Relaxed structures from a DFT study of Ge on Al's site at the 1/2⟨110⟩ edge dislocation in Al (Fm-3m)

They can include metastable forms and reference structures, such as a clean host or a free molecule. Learned potentials proposed many of the starting structures, and made any amorphous part.

The defect in the dipole's cell (Al743Ge), relaxed in PBEsol with the first 504 atoms held:
744
Lattice="44.2214 0 0 0.0733 27.8419 2.4589 0 0 9.8355" pbc="T T T"
Al 5.705 1.381 0.748
Al 17.616 1.38 0.744
Al 8.663 1.494 0.717
Al 11.652 1.538 0.703
Al 14.649 1.497 0.713
Al 38.201 0.826 0.834
Al 41.128 0.952 0.814
Al 44.054 1.094 0.795
Al 2.763 1.239 0.775
Al 29.549 7.71 0.784
Al 32.38 7.662 0.786
Al 35.214 7.672 0.785
Al 38.047 7.735 0.78
Al 26.724 7.805 0.781
Al 40.875 7.838 0.775
Al 23.913 7.932 0.781
Al 43.688 7.966 0.775
Al 2.254 8.104 0.787
Al 21.132 8.079 0.795
Al 18.395 8.247 0.841
Al 4.997 8.258 0.827
Al 7.69 8.405 0.917
Al 15.707 8.394 0.939
Al 10.361 8.413 1.019
Al 13.035 8.398 1.031
Al 7.086 3.719 1.524
Al 16.238 3.718 1.517
Al 10.112 3.793 1.476
Al 13.195 3.79 1.47
Al 36.697 3.073 1.636
Al 39.597 3.172 1.621
Al 42.499 3.298 1.605
Al 1.188 3.435 1.587
Al 22.164 3.411 1.589
Al 4.118 3.578 1.564
Al 19.221 3.568 1.561
Al 30.992 10.008 1.591
Al 33.796 9.988 1.591
Al 36.602 10.023 1.591
Al 28.193 10.083 1.593
Al 39.405 10.11 1.591
Al 25.406 10.202 1.598
Al 42.198 10.234 1.595
Al 0.751 10.38 1.605
Al 22.637 10.352 1.61
Al 3.505 10.539 1.625
Al 19.889 10.521 1.634
Al 41.995 17.297 1.618
Al 0.529 17.454 1.637
Al 3.306 17.599 1.646
Al 6.101 17.719 1.649
Al 17.312 17.719 1.646
Al 8.904 17.8 1.65
Al 11.71 17.828 1.65
Al 14.514 17.8 1.649
Al 6.241 10.697 1.658
Al 17.155 10.689 1.668
Al 8.977 10.79 1.696
Al 11.7 10.8 1.716
Al 14.421 10.78 1.704
Al 11.655 6.036 2.095
Al 8.524 6.027 2.199
Al 14.783 6.018 2.173
Al 5.454 5.922 2.335
Al 17.883 5.912 2.322
Al 32.364 5.342 2.441
Al 29.497 5.393 2.436
Al 35.23 5.352 2.439
Al 38.097 5.42 2.431
Al 26.625 5.492 2.425
Al 40.967 5.527 2.42
Al 23.745 5.62 2.411
Al 43.842 5.652 2.407
Al 2.512 5.784 2.388
Al 20.845 5.761 2.386
Al 37.968 12.394 2.403
Al 40.745 12.508 2.413
Al 43.51 12.657 2.426
Al 2.047 12.819 2.445
Al 21.346 12.799 2.448
Al 40.5 19.578 2.42
Al 1.468 26.739 2.443
Al 4.394 26.88 2.424
Al 7.321 27.003 2.404
Al 16.133 27.007 2.401
Al 4.802 12.976 2.467
Al 18.598 12.964 2.473
Al 7.563 13.094 2.491
Al 10.326 13.146 2.512
Al 13.083 13.143 2.515
Al 15.841 13.085 2.497
Al 43.249 19.729 2.456
Al 1.818 19.867 2.466
Al 4.633 19.992 2.464
Al 7.463 20.091 2.46
Al 10.297 20.148 2.455
Al 13.13 20.15 2.454
Al 15.961 20.096 2.456
Al 39.82 26.451 2.488
Al 42.76 26.595 2.463
Al 1.297 1.166 3.244
Al 4.233 1.311 3.221
Al 19.095 1.305 3.219
Al 7.181 1.444 3.191
Al 16.135 1.446 3.186
Al 10.153 1.526 3.166
Al 13.155 1.528 3.164
Al 30.964 7.679 3.245
Al 33.797 7.66 3.245
Al 36.631 7.697 3.241
Al 28.135 7.753 3.241
Al 39.463 7.782 3.236
Al 25.316 7.866 3.239
Al 42.284 7.9 3.233
Al 0.865 8.034 3.237
Al 22.517 8.003 3.244
Al 39.321 14.789 3.223
Al 42.077 14.936 3.246
Al 39.665 0.886 3.283
Al 42.591 1.023 3.263
Al 3.632 8.179 3.261
Al 19.757 8.16 3.271
Al 6.349 8.34 3.325
Al 17.047 8.333 3.343
Al 0.611 15.098 3.266
Al 3.373 15.255 3.282
Al 6.145 15.385 3.292
Al 17.263 15.379 3.293
Al 8.927 15.467 3.3
Al 11.709 15.494 3.305
Al 14.488 15.464 3.302
Al 41.551 21.98 3.324
Al 0.233 22.114 3.297
Al 3.112 22.243 3.283
Al 5.983 22.359 3.272
Al 8.851 22.444 3.263
Al 14.583 22.448 3.261
Al 17.453 22.364 3.269
Al 11.717 22.477 3.258
Al 9.027 8.428 3.433
Al 11.697 8.394 3.499
Al 14.37 8.41 3.452
Al 11.652 3.796 3.923
Al 2.65 3.506 4.036
Al 20.697 3.488 4.035
Al 17.735 3.647 4
Al 5.596 3.651 4.005
Al 8.59 3.769 3.958
Al 14.726 3.768 3.95
Al 32.394 9.991 4.05
Al 35.199 9.999 4.049
Al 38.005 10.061 4.05
Al 38.147 3.118 4.088
Al 41.047 3.233 4.072
Al 43.952 3.366 4.055
Al 29.592 10.04 4.051
Al 26.798 10.138 4.054
Al 40.803 10.168 4.051
Al 24.019 10.274 4.062
Al 43.587 10.305 4.057
Al 21.261 10.434 4.079
Al 2.13 10.458 4.072
Al 4.874 10.62 4.099
Al 18.521 10.609 4.109
Al 15.787 10.747 4.146
Al 7.609 10.757 4.136
Al 40.625 17.216 4.063
Al 43.371 17.377 4.088
Al 1.915 17.529 4.102
Al 4.702 17.663 4.107
Al 7.502 17.765 4.108
Al 10.307 17.821 4.109
Al 13.113 17.821 4.108
Al 15.914 17.766 4.107
Al 42.873 24.327 4.119
Al 1.567 24.467 4.101
Al 4.472 24.598 4.084
Al 7.372 24.71 4.068
Al 16.072 24.715 4.065
Al 10.271 24.779 4.057
Al 13.17 24.782 4.056
Al 10.341 10.801 4.169
Al 13.059 10.794 4.173
Al 10.096 6.039 4.586
Al 13.213 6.032 4.57
Al 6.968 5.985 4.738
Al 16.353 5.978 4.715
Al 19.376 5.836 4.822
Al 3.973 5.853 4.828
Al 11.724 27.094 4.846
Al 33.797 5.339 4.899
Al 28.062 5.438 4.89
Al 30.931 5.361 4.898
Al 36.663 5.38 4.894
Al 39.532 5.47 4.885
Al 25.187 5.554 4.878
Al 42.403 5.588 4.873
Al 1.063 5.718 4.858
Al 22.299 5.689 4.859
Al 36.577 12.356 4.858
Al 39.358 12.445 4.867
Al 42.129 12.58 4.878
Al 0.669 12.738 4.894
Al 3.424 12.899 4.914
Al 19.973 12.884 4.919
Al 6.181 13.042 4.938
Al 17.221 13.032 4.944
Al 41.868 19.656 4.902
Al 0.419 19.799 4.922
Al 3.223 19.931 4.925
Al 6.047 20.046 4.921
Al 17.374 20.05 4.917
Al 8.88 20.126 4.916
Al 14.546 20.129 4.914
Al 11.713 20.156 4.913
Al 41.292 26.522 4.933
Al 44.226 26.667 4.911
Al 2.931 26.811 4.892
Al 5.857 26.946 4.872
Al 17.601 26.947 4.871
Al 8.787 27.05 4.854
Al 14.664 27.054 4.852
Al 8.945 13.128 4.961
Al 14.462 13.121 4.967
Al 11.705 13.151 4.976
Al 8.663 1.494 5.635
Al 11.652 1.538 5.621
Al 14.649 1.497 5.631
Al 41.128 0.952 5.732
Al 44.054 1.094 5.713
Al 2.763 1.239 5.692
Al 5.705 1.381 5.666
Al 17.616 1.38 5.662
Al 29.549 7.71 5.702
Al 32.38 7.662 5.704
Al 35.214 7.672 5.702
Al 38.047 7.735 5.698
Al 26.724 7.805 5.698
Al 40.875 7.838 5.693
Al 23.913 7.932 5.698
Al 43.688 7.966 5.693
Al 2.254 8.104 5.704
Al 21.132 8.079 5.712
Al 4.997 8.258 5.745
Al 37.939 14.733 5.67
Al 40.7 14.858 5.694
Al 43.454 15.017 5.716
Al 1.99 15.178 5.734
Al 4.758 15.325 5.746
Al 18.647 15.317 5.747
Al 1.674 22.179 5.749
Al 4.548 22.304 5.736
Al 7.418 22.407 5.726
Al 16.018 22.412 5.723
Al 10.284 22.468 5.719
Al 13.15 22.47 5.718
Al 38.201 0.826 5.752
Al 18.395 8.247 5.759
Al 7.69 8.405 5.835
Al 7.536 15.433 5.756
Al 15.876 15.428 5.757
Al 10.318 15.488 5.762
Al 13.099 15.486 5.763
Al 43.008 22.048 5.767
Al 10.361 8.413 5.937
Al 13.035 8.397 5.948
Al 15.707 8.394 5.856
Al 7.086 3.719 6.442
Al 16.238 3.718 6.435
Al 10.112 3.792 6.393
Al 13.195 3.789 6.388
Al 39.597 3.172 6.539
Al 42.499 3.298 6.522
Al 1.188 3.435 6.505
Al 22.164 3.411 6.507
Al 4.118 3.578 6.481
Al 19.221 3.568 6.479
Al 30.992 10.008 6.509
Al 33.796 9.988 6.508
Al 36.602 10.023 6.508
Al 28.193 10.083 6.511
Al 39.405 10.11 6.509
Al 25.406 10.202 6.516
Al 42.198 10.234 6.512
Al 0.751 10.38 6.522
Al 22.637 10.352 6.528
Al 3.505 10.539 6.543
Al 41.995 17.297 6.536
Al 5.922 24.658 6.534
Al 17.525 24.662 6.532
Al 8.822 24.752 6.52
Al 11.72 24.79 6.514
Al 14.621 24.756 6.518
Al 36.697 3.073 6.554
Al 19.889 10.521 6.552
Al 6.241 10.697 6.576
Al 17.155 10.689 6.586
Al 8.977 10.79 6.614
Al 11.7 10.8 6.634
Al 14.421 10.78 6.622
Al 0.529 17.454 6.555
Al 3.306 17.599 6.564
Al 6.101 17.719 6.567
Al 17.312 17.719 6.564
Al 8.904 17.8 6.567
Al 11.71 17.828 6.567
Al 14.514 17.8 6.566
Al 41.407 24.255 6.591
Al 0.112 24.398 6.568
Al 3.02 24.534 6.551
Al 11.655 6.036 7.013
Al 8.525 6.027 7.116
Al 14.782 6.018 7.09
Al 17.883 5.912 7.24
Al 38.097 5.42 7.349
Al 26.625 5.492 7.343
Al 40.967 5.527 7.338
Al 23.745 5.62 7.328
Al 43.842 5.652 7.325
Al 2.512 5.784 7.306
Al 20.845 5.761 7.304
Al 5.454 5.922 7.253
Al 37.968 12.394 7.321
Al 40.745 12.508 7.331
Al 43.51 12.657 7.344
Al 40.499 19.578 7.338
Al 4.394 26.88 7.342
Al 7.321 27.003 7.321
Al 16.133 27.007 7.319
Al 10.255 27.081 7.307
Al 13.195 27.084 7.307
Al 32.364 5.342 7.358
Al 29.497 5.393 7.354
Al 35.23 5.352 7.356
Al 2.047 12.819 7.362
Al 21.346 12.799 7.365
Al 4.802 12.976 7.385
Al 18.598 12.964 7.391
Al 7.563 13.094 7.408
Al 10.326 13.146 7.43
Al 13.083 13.143 7.433
Al 15.841 13.085 7.415
Al 43.249 19.729 7.374
Al 1.818 19.867 7.383
Al 4.633 19.992 7.382
Al 7.463 20.091 7.377
Al 10.297 20.148 7.373
Al 13.13 20.15 7.372
Al 15.961 20.096 7.374
Al 39.82 26.451 7.406
Al 42.76 26.595 7.38
Al 1.468 26.739 7.361
Al 4.233 1.311 8.139
Al 19.095 1.305 8.136
Al 7.181 1.444 8.108
Al 16.135 1.446 8.104
Al 10.153 1.526 8.083
Al 13.154 1.528 8.081
Al 39.321 14.789 8.141
Al 39.665 0.886 8.2
Al 42.591 1.023 8.18
Al 1.297 1.166 8.161
Al 30.964 7.68 8.162
Al 33.797 7.66 8.162
Al 36.631 7.697 8.159
Al 28.135 7.753 8.158
Al 39.463 7.782 8.153
Al 25.316 7.866 8.156
Al 42.284 7.9 8.15
Al 0.865 8.034 8.155
Al 22.518 8.003 8.161
Al 3.632 8.179 8.178
Al 19.757 8.159 8.188
Al 6.349 8.34 8.242
Al 42.077 14.936 8.164
Al 0.611 15.098 8.184
Al 3.373 15.255 8.199
Al 6.145 15.385 8.21
Al 17.263 15.379 8.211
Al 8.927 15.467 8.218
Al 11.709 15.494 8.223
Al 14.488 15.464 8.22
Al 41.551 21.98 8.242
Al 0.233 22.114 8.215
Al 3.112 22.243 8.201
Al 5.983 22.359 8.19
Al 8.851 22.444 8.18
Al 14.583 22.448 8.178
Al 17.453 22.364 8.187
Al 11.717 22.477 8.176
Al 17.047 8.334 8.26
Al 9.026 8.428 8.35
Al 11.697 8.394 8.416
Al 14.37 8.41 8.369
Al 11.652 3.796 8.841
Al 17.735 3.647 8.917
Al 5.597 3.651 8.922
Al 8.59 3.769 8.875
Al 14.726 3.768 8.867
Al 38.147 3.118 9.005
Al 41.047 3.233 8.989
Al 43.952 3.366 8.972
Al 2.649 3.506 8.953
Al 20.697 3.488 8.953
Al 29.592 10.04 8.968
Al 32.394 9.991 8.967
Al 35.199 9.999 8.967
Al 26.798 10.138 8.971
Al 38.005 10.061 8.967
Al 40.803 10.168 8.969
Al 24.019 10.274 8.979
Al 43.587 10.305 8.975
Al 21.261 10.434 8.996
Al 2.13 10.458 8.99
Al 4.874 10.62 9.017
Al 18.522 10.609 9.026
Al 40.625 17.216 8.98
Al 43.371 17.377 9.005
Al 1.915 17.529 9.019
Al 4.702 17.663 9.024
Al 7.502 17.765 9.025
Al 10.307 17.821 9.026
Al 13.113 17.821 9.025
Al 15.914 17.766 9.024
Al 42.874 24.327 9.037
Al 1.567 24.467 9.018
Al 4.472 24.598 9.001
Al 7.372 24.71 8.985
Al 16.072 24.715 8.983
Al 10.271 24.779 8.975
Al 13.17 24.782 8.974
Al 15.787 10.747 9.063
Al 7.609 10.757 9.053
Al 10.341 10.801 9.086
Al 13.059 10.794 9.09
Al 10.095 6.039 9.503
Al 13.213 6.032 9.488
Al 16.352 5.978 9.631
Al 19.376 5.836 9.739
Al 3.973 5.853 9.745
Al 6.968 5.985 9.654
Al 33.797 5.339 9.816
Al 28.062 5.438 9.807
Al 30.931 5.361 9.815
Al 36.663 5.38 9.811
Al 39.532 5.47 9.802
Al 25.187 5.554 9.795
Al 42.403 5.588 9.79
Al 1.063 5.718 9.775
Al 22.299 5.689 9.777
Al 36.577 12.356 9.776
Al 39.358 12.445 9.784
Al 42.129 12.58 9.795
Al 0.669 12.738 9.811
Al 3.424 12.899 9.832
Al 19.973 12.884 9.837
Al 41.868 19.656 9.819
Al 0.419 19.799 9.839
Al 3.223 19.932 9.842
Al 6.047 20.046 9.838
Al 17.374 20.05 9.834
Al 8.88 20.126 9.833
Al 14.546 20.129 9.831
Al 11.713 20.156 9.83
Al 44.226 26.667 9.828
Al 2.931 26.811 9.81
Al 5.857 26.946 9.79
Al 17.601 26.948 9.788
Al 8.787 27.05 9.771
Al 11.724 27.094 9.764
Al 14.664 27.054 9.77
Al 6.181 13.042 9.855
Al 17.221 13.032 9.861
Al 8.945 13.128 9.878
Al 14.462 13.122 9.884
Al 11.705 13.151 9.893
Al 41.292 26.522 9.85
Al 37.939 14.733 10.587
Al 40.7 14.858 10.611
Al 43.454 15.017 10.633
Al 7.418 22.407 10.643
Al 16.018 22.412 10.64
Al 10.284 22.468 10.636
Al 13.15 22.47 10.635
Al 1.99 15.178 10.651
Al 4.758 15.325 10.664
Al 18.647 15.317 10.664
Al 7.536 15.433 10.673
Al 15.876 15.428 10.674
Al 10.318 15.488 10.68
Al 13.099 15.486 10.681
Al 43.008 22.048 10.684
Al 1.674 22.179 10.666
Al 4.548 22.304 10.654
Al 17.525 24.662 11.449
Al 8.822 24.751 11.437
Al 11.72 24.79 11.431
Al 14.621 24.756 11.435
Al 41.407 24.255 11.508
Al 0.112 24.398 11.485
Al 3.02 24.534 11.468
Al 5.922 24.658 11.452
Al 10.255 27.081 12.225
Al 13.195 27.084 12.224
Al 32.331 0.727 0.849
Al 35.271 0.744 0.849
Al 29.393 0.79 0.838
Al 26.459 0.917 0.817
Al 23.519 1.068 0.797
Al 20.572 1.226 0.774
Al 31.07 17.042 1.532
Al 33.791 17.014 1.526
Al 36.519 17.03 1.55
Al 33.797 3.028 1.643
Al 27.996 3.138 1.626
Al 30.899 3.052 1.639
Al 25.087 3.265 1.609
Al 28.342 17.105 1.565
Al 39.256 17.137 1.587
Al 25.605 17.263 1.6
Al 22.861 17.44 1.627
Al 20.096 17.595 1.64
Al 32.441 19.431 2.21
Al 35.121 19.389 2.238
Al 29.769 19.444 2.3
Al 37.798 19.424 2.34
Al 32.405 12.325 2.394
Al 35.186 12.332 2.396
Al 29.627 12.376 2.398
Al 26.854 12.48 2.409
Al 24.095 12.629 2.425
Al 27.078 19.519 2.382
Al 24.358 19.711 2.439
Al 22.011 26.726 2.444
Al 19.07 26.879 2.423
Al 21.588 19.865 2.458
Al 18.783 19.995 2.459
Al 30.886 26.302 2.525
Al 33.889 26.282 2.536
Al 36.869 26.335 2.519
Al 27.917 26.412 2.495
Al 24.96 26.565 2.467
Al 22.046 1.147 3.245
Al 31.037 14.685 3.188
Al 33.795 14.663 3.183
Al 36.557 14.694 3.199
Al 28.279 14.762 3.211
Al 25.526 14.907 3.235
Al 33.802 0.727 3.31
Al 27.928 0.847 3.287
Al 30.86 0.75 3.303
Al 36.739 0.78 3.302
Al 24.988 0.992 3.267
Al 22.779 15.079 3.26
Al 20.027 15.244 3.28
Al 26.128 21.948 3.337
Al 23.216 22.107 3.3
Al 20.327 22.245 3.281
Al 38.58 21.845 3.4
Al 35.473 21.775 3.548
Ge 29.204 21.881 3.451
Al 32.405 21.777 3.619
Al 32.435 17.014 3.982
Al 35.154 17.012 3.993
Al 29.706 17.055 4.004
Al 37.888 17.071 4.027
Al 26.973 17.177 4.046
Al 32.347 3.03 4.101
Al 35.248 3.043 4.1
Al 29.448 3.088 4.093
Al 26.544 3.197 4.077
Al 23.628 3.337 4.059
Al 24.237 17.358 4.075
Al 21.481 17.521 4.094
Al 18.706 17.661 4.103
Al 39.935 24.183 4.149
Al 24.825 24.306 4.126
Al 21.895 24.46 4.101
Al 18.979 24.6 4.082
Al 30.848 24.032 4.213
Al 33.924 24.029 4.239
Al 36.952 24.058 4.191
Al 27.78 24.152 4.161
Al 31.125 19.392 4.703
Al 33.795 19.407 4.672
Al 36.461 19.386 4.745
Al 28.444 19.468 4.79
Al 39.142 19.496 4.846
Al 31.014 12.345 4.855
Al 33.795 12.322 4.853
Al 28.24 12.422 4.864
Al 25.474 12.551 4.876
Al 22.72 12.713 4.894
Al 25.743 19.635 4.879
Al 22.984 19.792 4.91
Al 20.19 19.932 4.919
Al 26.431 26.492 4.942
Al 23.481 26.648 4.914
Al 20.539 26.804 4.892
Al 29.401 26.34 4.967
Al 32.388 26.285 4.992
Al 35.388 26.304 4.991
Al 38.348 26.388 4.962
Al 32.416 14.668 5.642
Al 35.174 14.671 5.648
Al 26.459 0.915 5.736
Al 23.518 1.069 5.716
Al 20.572 1.226 5.692
Al 29.658 14.721 5.658
Al 26.902 14.832 5.682
Al 24.153 14.993 5.706
Al 21.405 15.163 5.73
Al 21.769 22.178 5.748
Al 18.889 22.308 5.733
Al 32.33 0.726 5.767
Al 35.271 0.744 5.767
Al 29.393 0.793 5.754
Al 40.08 21.91 5.811
Al 24.671 22.035 5.776
Al 37.039 21.797 5.931
Al 27.639 21.884 5.859
Al 30.812 21.785 6.01
Al 33.934 21.773 6.067
Al 31.072 17.03 6.45
Al 33.793 17.009 6.444
Al 27.996 3.137 6.544
Al 25.087 3.264 6.527
Al 36.52 17.029 6.467
Al 28.342 17.115 6.481
Al 39.256 17.136 6.505
Al 25.608 17.269 6.519
Al 22.863 17.442 6.544
Al 33.797 3.027 6.56
Al 30.898 3.05 6.557
Al 20.097 17.595 6.558
Al 29.307 24.069 6.636
Al 38.448 24.114 6.626
Al 26.302 24.228 6.599
Al 23.356 24.386 6.572
Al 20.435 24.532 6.55
Al 32.377 24.024 6.686
Al 35.447 24.032 6.681
Al 32.455 19.412 7.132
Al 29.78 19.42 7.198
Al 35.128 19.387 7.158
Al 32.404 12.325 7.312
Al 35.186 12.332 7.314
Al 29.627 12.377 7.318
Al 26.855 12.481 7.327
Al 24.096 12.63 7.343
Al 37.799 19.424 7.259
Al 27.098 19.543 7.307
Al 19.069 26.879 7.34
Al 24.367 19.714 7.355
Al 21.591 19.865 7.375
Al 18.785 19.996 7.377
Al 30.887 26.303 7.438
Al 36.87 26.337 7.438
Al 27.917 26.41 7.41
Al 24.957 26.568 7.387
Al 22.01 26.727 7.363
Al 33.888 26.283 7.453
Al 31.038 14.686 8.107
Al 33.794 14.664 8.101
Al 36.556 14.694 8.118
Al 28.28 14.768 8.128
Al 30.861 0.749 8.222
Al 33.802 0.725 8.228
Al 27.926 0.849 8.205
Al 36.738 0.778 8.22
Al 24.99 0.99 8.184
Al 22.046 1.147 8.163
Al 25.527 14.908 8.152
Al 22.779 15.079 8.177
Al 20.027 15.243 8.198
Al 23.218 22.108 8.217
Al 20.329 22.246 8.199
Al 38.578 21.845 8.318
Al 26.147 21.957 8.262
Al 29.208 21.824 8.387
Al 32.362 21.783 8.508
Al 35.474 21.774 8.474
Al 32.433 17.018 8.902
Al 35.154 17.012 8.911
Al 29.708 17.06 8.922
Al 37.889 17.072 8.945
Al 32.348 3.03 9.018
Al 35.249 3.043 9.017
Al 29.448 3.087 9.011
Al 26.543 3.198 8.994
Al 23.628 3.336 8.976
Al 26.975 17.182 8.961
Al 24.237 17.356 8.992
Al 21.482 17.52 9.011
Al 18.706 17.662 9.02
Al 24.831 24.305 9.045
Al 21.895 24.46 9.019
Al 18.98 24.601 8.999
Al 30.829 24.04 9.119
Al 33.908 24.022 9.15
Al 27.8 24.143 9.072
Al 36.954 24.059 9.112
Al 39.933 24.183 9.065
Al 31.11 19.411 9.615
Al 33.786 19.413 9.588
Al 36.458 19.386 9.664
Al 28.44 19.463 9.723
Al 31.015 12.344 9.773
Al 33.795 12.322 9.771
Al 28.24 12.423 9.78
Al 25.474 12.55 9.793
Al 22.72 12.712 9.812
Al 39.142 19.496 9.763
Al 25.734 19.629 9.792
Al 22.98 19.79 9.827
Al 20.19 19.933 9.836
Al 23.484 26.646 9.834
Al 20.54 26.804 9.81
Al 32.384 26.282 9.91
Al 35.384 26.299 9.907
Al 29.398 26.355 9.882
Al 38.347 26.387 9.881
Al 26.439 26.485 9.858
Al 29.66 14.721 10.575
Al 32.415 14.671 10.561
Al 35.173 14.673 10.567
Al 26.902 14.831 10.598
Al 24.152 14.99 10.623
Al 21.404 15.162 10.648
Al 40.08 21.91 10.728
Al 24.671 22.03 10.69
Al 21.77 22.178 10.666
Al 18.889 22.308 10.651
Al 27.642 21.877 10.767
Al 30.823 21.806 10.917
Al 37.041 21.797 10.851
Al 33.916 21.778 10.971
Al 29.307 24.091 11.537
Al 38.451 24.114 11.546
Al 26.314 24.221 11.518
Al 23.361 24.382 11.489
Al 20.435 24.533 11.467
Al 32.371 24.025 11.614
Al 35.439 24.029 11.592
